Relaxed structures: P63/mmc AlTi4N3(0001) on Imma SiB3(110)

12 cells of AlTi4N3(0001) on 2 of SiB3(110), with [11-20] along [001]; the film is strained by +4.1% and −2.6% in the plane and −0.3% along its normal. The learned potential PET-MAD placed the film on the substrate, for up to three pairs of terminations. DFT then relaxed up to 6 Å on each side of the interface, with the rest of the substrate held and the rest of the film rigid, and the same atoms of each slab alone.

The interface (12 Al, 168 B, 36 N, 56 Si and 48 Ti atoms), relaxed in r2SCAN+rVV10:
320
Lattice="6.1996 0 0 0 15.0688 0 0 0 48" pbc="T T F"
B 3.101 1.928 6.77
B 0.001 9.463 6.77
B 2.316 0.528 7.004
B 3.935 0.555 6.998
B 0.835 8.089 6.998
B 5.415 8.062 7.004
Si 0.012 3.077 7.336
Si 3.112 10.611 7.336
B 1.642 1.995 7.634
B 4.574 2.044 7.603
B 4.741 9.529 7.634
B 1.474 9.578 7.603
B 3.12 2.974 8.144
B 0.041 7.028 8.12
B 0.021 10.509 8.144
B 3.14 14.563 8.12
Si 2.719 4.936 8.215
Si 5.818 12.47 8.215
Si 0.414 5.079 8.306
Si 3.514 12.613 8.306
B 1.708 0.424 8.616
B 4.592 0.47 8.585
B 1.492 8.004 8.585
B 4.807 7.958 8.616
Si 3.153 7.031 9.058
Si 0.053 14.565 9.058
B 4.097 2.023 9.336
B 0.997 9.558 9.336
B 2.152 1.993 9.364
B 5.251 9.528 9.364
B 3.149 0.516 9.647
B 0.049 8.051 9.647
B 0.035 4.181 10.116
B 3.135 11.715 10.116
B 0.981 2.669 10.448
B 5.246 2.708 10.422
B 2.147 10.243 10.422
B 4.081 10.204 10.448
Si 3.107 5.145 10.633
Si 0.007 12.679 10.633
B 4.816 4.279 11.135
B 1.716 11.814 11.135
B 1.422 4.216 11.191
B 4.522 11.75 11.191
Si 0.409 7.19 11.485
Si 3.509 14.724 11.485
B 0.021 5.193 11.639
B 3.121 12.727 11.639
B 6.187 1.797 11.658
B 3.087 9.331 11.658
Si 2.724 7.328 11.765
Si 5.824 14.863 11.765
B 4.781 2.771 12.128
B 1.681 10.306 12.128
B 1.388 2.717 12.165
B 4.488 10.252 12.165
Si 3.084 1.88 12.722
Si 6.184 9.415 12.722
B 0.963 4.289 12.875
B 5.237 4.322 12.853
B 4.062 11.823 12.875
B 2.137 11.857 12.853
B 6.184 2.831 13.202
B 3.084 10.366 13.202
B 3.084 6.473 13.568
B 6.184 14.008 13.568
B 2.137 4.982 13.916
B 4.062 5.015 13.894
B 0.963 12.55 13.894
B 5.237 12.517 13.916
Si 6.184 7.424 14.048
Si 3.084 14.958 14.048
B 1.681 6.533 14.641
B 4.488 6.587 14.605
B 1.388 14.121 14.605
B 4.781 14.067 14.641
Si 5.806 1.958 14.996
Si 2.706 9.492 14.996
B 3.116 4.119 15.136
B 3.084 7.5 15.11
B 0.016 11.654 15.136
B 6.184 15.034 15.11
Si 3.494 2.127 15.249
Si 0.394 9.661 15.249
B 1.712 5.032 15.641
B 4.519 5.086 15.604
B 1.419 12.621 15.604
B 4.812 12.566 15.641
Si 0.016 4.195 16.198
Si 3.116 11.73 16.198
B 4.062 6.637 16.329
B 0.963 14.171 16.329
B 2.137 6.604 16.352
B 5.237 14.138 16.352
B 3.116 5.146 16.678
B 0.016 12.68 16.678
B 3.116 1.254 17.044
B 0.016 8.788 17.044
B 0.963 7.297 17.392
B 5.237 7.33 17.37
B 4.062 14.831 17.392
B 2.137 14.865 17.37
Si 0.016 2.204 17.524
Si 3.116 9.739 17.524
B 4.519 1.313 18.117
B 1.712 1.367 18.081
B 1.419 8.848 18.117
B 4.812 8.902 18.081
Si 3.494 4.273 18.472
Si 0.394 11.807 18.472
B 3.116 2.28 18.586
B 6.184 6.434 18.612
B 0.016 9.815 18.586
B 3.084 13.968 18.612
Si 5.806 4.441 18.725
Si 2.706 11.976 18.725
B 1.388 7.347 19.116
B 4.781 7.401 19.081
B 1.681 14.935 19.081
B 4.488 14.881 19.116
Si 3.084 6.51 19.674
Si 6.184 14.044 19.674
B 2.137 1.417 19.805
B 4.062 1.384 19.828
B 0.963 8.919 19.828
B 5.237 8.952 19.805
B 6.184 7.461 20.154
B 3.084 14.995 20.154
B 6.184 3.568 20.52
B 3.084 11.103 20.52
B 0.963 2.111 20.846
B 4.062 9.645 20.846
B 5.237 2.077 20.868
B 2.137 9.612 20.868
Si 3.084 4.519 21
Si 6.184 12.053 21
B 4.781 3.628 21.593
B 1.388 3.682 21.557
B 1.681 11.162 21.593
B 4.488 11.217 21.557
Si 5.806 6.588 21.948
Si 2.706 14.122 21.948
B 0.016 1.214 22.088
B 6.184 4.595 22.062
B 3.116 8.749 22.088
B 3.084 12.13 22.062
Si 3.494 6.756 22.201
Si 0.394 14.291 22.201
B 4.812 2.127 22.593
B 1.419 2.182 22.556
B 1.712 9.662 22.593
B 4.519 9.716 22.556
Si 3.116 1.29 23.15
Si 0.016 8.825 23.15
B 0.963 3.732 23.281
B 5.237 3.699 23.303
B 2.137 11.233 23.303
B 4.062 11.267 23.281
B 0.016 2.241 23.63
B 3.116 9.776 23.63
B 3.116 5.883 23.996
B 0.016 13.418 23.996
B 2.137 4.425 24.322
B 4.062 4.392 24.344
B 0.963 11.926 24.344
B 5.237 11.96 24.322
Si 0.016 6.834 24.476
Si 3.116 14.368 24.476
B 1.712 5.997 25.033
B 4.812 13.531 25.033
B 4.505 5.942 25.076
B 1.431 13.475 25.054
Si 0.398 1.369 25.42
Si 3.458 8.909 25.429
B 3.092 6.915 25.537
B 0.045 14.457 25.505
B 3.061 3.54 25.56
B 0.001 11.073 25.575
Si 2.722 1.552 25.677
Si 5.771 9.091 25.687
B 1.64 4.493 26.03
B 4.814 12.043 26.046
B 4.461 4.429 26.087
B 1.412 11.991 26.071
Si 6.172 3.534 26.577
Si 3.106 11.162 26.63
B 5.321 13.597 26.72
B 3.992 6.001 26.758
B 2.086 6.053 26.768
B 1.019 13.582 26.772
B 3.028 4.536 27.12
B 0.014 12.086 27.12
B 3.252 0.729 27.461
B 6.056 8.204 27.484
B 4.217 14.332 27.726
B 0.852 6.745 27.814
B 5.12 6.696 27.779
B 2.272 14.306 27.796
Si 2.928 9.224 28.063
Si 0.184 1.795 28.171
B 4.71 0.812 28.463
B 4.606 8.26 28.49
B 1.891 0.805 28.605
B 1.218 8.341 28.596
B 3.318 13.365 28.92
Si 2.794 3.728 29.019
B 6.053 5.767 29.007
B 5.987 9.244 29.041
Si 5.843 11.266 29.002
B 3.328 1.742 29.054
Si 3.483 11.335 29.254
B 4.537 6.756 29.436
B 4.825 14.346 29.381
B 1.188 6.827 29.546
B 1.969 14.335 29.529
Si 0.477 3.787 29.552
Si 0.308 13.401 30.023
Si 2.848 5.894 30.058
B 4.327 0.746 30.172
B 5.005 8.262 30.187
B 2.48 0.796 30.283
B 0.658 8.354 30.293
B 3.482 14.202 30.421
B 5.878 6.689 30.454
Ti 0.742 1.971 31.871
Ti 5.507 4.535 31.935
Ti 2.374 9.476 31.903
Ti 3.793 1.956 31.977
Ti 2.405 4.433 32.027
Ti 4.083 6.974 32.009
Ti 5.537 9.484 31.988
Ti 0.671 11.972 32.036
Ti 3.824 12.053 31.95
Ti 2.09 14.479 32.042
Ti 5.255 14.516 31.988
Ti 1.048 6.943 32.055
N 5.411 2.792 33.043
N 0.653 0.311 33.114
N 2.269 2.75 33.121
N 0.853 5.261 33.131
N 3.956 5.285 33.136
N 2.479 7.845 33.128
N 0.855 10.285 33.126
N 3.912 10.322 33.051
N 2.268 12.791 33.106
N 5.367 12.821 33.135
N 3.767 0.301 33.15
N 5.563 7.835 33.166
Ti 2.263 1.1 34.315
Ti 5.396 1.105 34.304
Ti 0.768 3.586 34.292
Ti 3.908 3.606 34.307
Ti 2.427 6.116 34.337
Ti 5.49 6.11 34.335
Ti 0.863 8.636 34.326
Ti 3.932 8.648 34.31
Ti 2.35 11.128 34.294
Ti 5.419 11.137 34.314
Ti 3.833 13.645 34.326
Ti 0.71 13.653 34.331
N 0.758 1.929 35.578
N 3.86 1.928 35.57
N 2.344 4.432 35.574
N 5.441 4.431 35.571
N 0.825 6.948 35.582
N 3.928 6.957 35.581
N 2.369 9.466 35.58
N 5.468 9.463 35.576
N 0.784 11.967 35.574
N 3.883 11.967 35.571
N 2.303 14.485 35.579
N 5.398 14.493 35.577
Ti 0.788 0.246 36.818
Ti 3.888 0.246 36.818
Ti 2.338 2.757 36.818
Ti 5.438 2.757 36.818
Ti 0.788 5.269 36.818
Ti 3.888 5.269 36.818
Ti 2.338 7.78 36.818
Ti 5.438 7.78 36.818
Ti 0.788 10.292 36.818
Ti 3.888 10.292 36.818
Ti 2.338 12.803 36.818
Ti 5.438 12.803 36.818
N 2.34 1.071 38.012
N 5.44 1.071 38.012
N 0.79 3.582 38.012
N 3.89 3.582 38.012
N 2.34 6.094 38.012
N 5.44 6.094 38.012
N 0.79 8.605 38.012
N 3.89 8.605 38.012
N 2.34 11.117 38.012
N 5.44 11.117 38.012
N 0.79 13.628 38.012
N 3.89 13.628 38.012
Ti 0.788 1.893 39.153
Ti 3.888 1.893 39.153
Ti 2.338 4.405 39.153
Ti 5.438 4.405 39.153
Ti 0.788 6.916 39.153
Ti 3.888 6.916 39.153
Ti 2.338 9.428 39.153
Ti 5.438 9.428 39.153
Ti 0.788 11.939 39.153
Ti 3.888 11.939 39.153
Ti 2.338 14.451 39.153
Ti 5.438 14.451 39.153
Al 0.79 0.168 41.367
Al 3.889 0.168 41.367
Al 2.34 2.679 41.367
Al 5.439 2.679 41.367
Al 0.79 5.191 41.367
Al 3.889 5.191 41.367
Al 2.34 7.702 41.367
Al 5.439 7.702 41.367
Al 0.79 10.214 41.367
Al 3.889 10.214 41.367
Al 2.34 12.725 41.367
Al 5.439 12.725 41.367

The strained slab of P63/mmc AlTi4N3(0001) alone (12 Al, 36 N and 48 Ti atoms), relaxed in r2SCAN+rVV10:
96
Lattice="6.1996 0 0 0 15.0688 0 0 0 22.4" pbc="T T F"
Ti 0.8 1.941 6.526
Ti 3.9 1.941 6.526
Ti 2.35 4.452 6.526
Ti 5.45 4.452 6.526
Ti 0.8 6.964 6.526
Ti 3.9 6.964 6.526
Ti 2.35 9.475 6.526
Ti 5.45 9.475 6.526
Ti 0.8 11.987 6.526
Ti 3.9 11.987 6.526
Ti 2.35 14.498 6.526
Ti 5.45 14.498 6.526
N 0.8 0.256 7.63
N 3.9 0.256 7.63
N 2.35 2.768 7.63
N 5.45 2.768 7.63
N 0.8 5.279 7.63
N 3.9 5.279 7.63
N 2.35 7.79 7.63
N 5.45 7.79 7.63
N 0.8 10.302 7.63
N 3.9 10.302 7.63
N 2.35 12.813 7.63
N 5.45 12.813 7.63
Ti 2.35 1.079 8.841
Ti 5.45 1.079 8.841
Ti 0.8 3.59 8.841
Ti 3.9 3.59 8.841
Ti 2.35 6.102 8.841
Ti 5.45 6.102 8.841
Ti 0.8 8.613 8.841
Ti 3.9 8.613 8.841
Ti 2.35 11.125 8.841
Ti 5.45 11.125 8.841
Ti 0.8 13.636 8.841
Ti 3.9 13.636 8.841
N 0.8 1.911 10.102
N 3.9 1.911 10.102
N 2.35 4.423 10.102
N 5.45 4.423 10.102
N 0.8 6.934 10.102
N 3.9 6.934 10.102
N 2.35 9.446 10.102
N 5.45 9.446 10.102
N 0.8 11.957 10.102
N 3.9 11.957 10.102
N 2.35 14.469 10.102
N 5.45 14.469 10.102
Ti 0.799 0.229 11.335
Ti 3.899 0.229 11.335
Ti 2.349 2.741 11.335
Ti 5.449 2.741 11.335
Ti 0.799 5.252 11.335
Ti 3.899 5.252 11.335
Ti 2.349 7.764 11.335
Ti 5.449 7.764 11.335
Ti 0.799 10.275 11.335
Ti 3.899 10.275 11.335
Ti 2.349 12.787 11.335
Ti 5.449 12.787 11.335
N 2.352 1.054 12.529
N 5.451 1.054 12.529
N 0.801 3.566 12.529
N 3.901 3.566 12.529
N 2.352 6.077 12.529
N 5.451 6.077 12.529
N 0.801 8.589 12.529
N 3.901 8.589 12.529
N 2.352 11.1 12.529
N 5.451 11.1 12.529
N 0.801 13.612 12.529
N 3.901 13.612 12.529
Ti 0.8 1.877 13.67
Ti 3.899 1.877 13.67
Ti 2.349 4.389 13.67
Ti 5.449 4.389 13.67
Ti 0.8 6.9 13.67
Ti 3.899 6.9 13.67
Ti 2.349 9.412 13.67
Ti 5.449 9.412 13.67
Ti 0.8 11.923 13.67
Ti 3.899 11.923 13.67
Ti 2.349 14.435 13.67
Ti 5.449 14.435 13.67
Al 0.801 0.151 15.884
Al 3.901 0.151 15.884
Al 2.351 2.663 15.884
Al 5.451 2.663 15.884
Al 0.801 5.174 15.884
Al 3.901 5.174 15.884
Al 2.351 7.686 15.884
Al 5.451 7.686 15.884
Al 0.801 10.197 15.884
Al 3.901 10.197 15.884
Al 2.351 12.709 15.884
Al 5.451 12.709 15.884
